Relaxed point defects in TaReSi4 (P6422)

Each is one defect in a periodic cell, named by the atoms that it adds and removes. Nearby atoms may have rearranged, and its site needn't be the most stable one. Unless it was free, the lattice is the bulk crystal's, which may come from another functional.

One interstitial H atom (HRe9Si36Ta9), relaxed in r2SCAN with the lattice free:
55
Lattice="-0.0112 -7.9779 0.0066 6.9067 -3.9792 -0.0018 -0.0099 -0.011 13.3338" pbc="T T T"
Si 6.882 -10.623 0.007
Si 4.576 -9.282 0.009
Ta 6.886 -7.953 0.005
Si 4.583 -6.637 0.01
Si 6.896 -5.296 0.015
Ta 4.586 -3.968 0.008
Si 2.283 -2.649 0.004
Si 5.78 -11.314 2.22
Re 3.419 -9.951 2.225
Si 5.684 -8.59 2.213
Si 3.472 -7.32 2.223
Re 1.136 -5.967 2.213
Re 5.739 -5.961 2.222
Si 3.393 -4.607 2.221
Si 1.173 -3.334 2.224
Si 1.104 -0.646 2.204
Ta 5.727 -9.94 4.407
Si 1.157 -7.314 4.367
Si 5.734 -7.291 4.44
Ta 3.436 -5.963 4.439
Si 1.141 -4.629 4.433
Si 5.744 -4.627 4.44
Si 3.427 -3.303 4.435
Ta 1.131 -1.971 4.45
Si 3.437 -8.618 4.455
Si 0.081 -6.654 6.47
Re 4.581 -3.957 6.641
Si 4.608 -9.272 6.675
Re 6.889 -7.975 6.668
Re 2.278 -7.947 6.679
Si 4.591 -6.692 6.658
Si 2.303 -5.244 6.661
Si 6.881 -5.205 6.67
Si 2.282 -2.683 6.661
H 6.622 -10.638 8.049
Ta 3.417 -9.958 8.902
Si 5.707 -8.6 8.911
Si 3.437 -7.302 8.897
Ta 1.124 -5.973 8.9
Ta 5.727 -5.96 8.881
Si 3.399 -4.651 8.882
Si 1.14 -3.316 8.887
Si 1.134 -0.668 8.907
Si 5.571 -3.409 9.059
Re 5.72 -9.956 11.129
Si 3.459 -8.601 11.122
Si 1.066 -7.335 11.125
Si 5.682 -7.33 11.121
Re 3.415 -5.975 11.127
Si 1.161 -4.624 11.121
Si 3.379 -3.345 11.127
Re 1.118 -1.994 11.115
Si 5.774 -4.667 11.169
Ta 2.266 -7.975 13.336
Si 2.272 -5.303 13.334
